Relaxed surfaces of CsTe2O6 (R-3m)

Miller indices refer to the conventional cell with roughly a = 7.3 Å, c = 18.4 Å. A slab's termination, or an adsorbate's site, needn't be the most stable one. Unless it was free, the lattice is the bulk crystal's, which may come from another functional.

A (01-12) slab (4 Cs, 24 O and 8 Te atoms), relaxed in r2SCAN with the first 16 atoms held:
36
Lattice="7.3172 0 0 0 7.4399 0 0 0 26.8124" pbc="T T F"
O 3.659 1.875 11.539
Cs 0 1.977 12.078
O 2.232 7.109 12.052
O 5.085 7.109 12.052
O 2.163 4.338 12.189
O 5.154 4.338 12.189
O 0 5.818 12.727
Te 1.829 5.762 13.406
Te 5.488 5.762 13.406
O 3.659 5.706 14.086
O 1.496 7.187 14.623
O 5.822 7.187 14.623
Cs 3.659 2.108 14.734
O 1.427 4.415 14.761
O 5.891 4.415 14.761
O 0 2.21 15.273
O 0.862 2.061 7.612
Te 2.497 1.984 8.324
Cs 7.017 5.661 9.24
O 4.868 0.408 9.447
O 2.126 0.542 9.602
O 2.158 3.337 9.724
O 4.965 3.434 9.651
O 3.504 5.631 10.207
Te 3.663 0.054 10.74
Te 3.681 3.811 10.856
Te 0.022 0.274 15.957
Te 0.004 4.031 16.072
O 7.162 5.894 16.606
O 5.816 0.748 17.088
O 1.307 0.65 17.162
O 5.785 3.543 17.21
O 1.21 3.677 17.366
Cs 3.358 5.864 17.573
Te 6.156 2.101 18.488
O 4.521 2.024 19.2
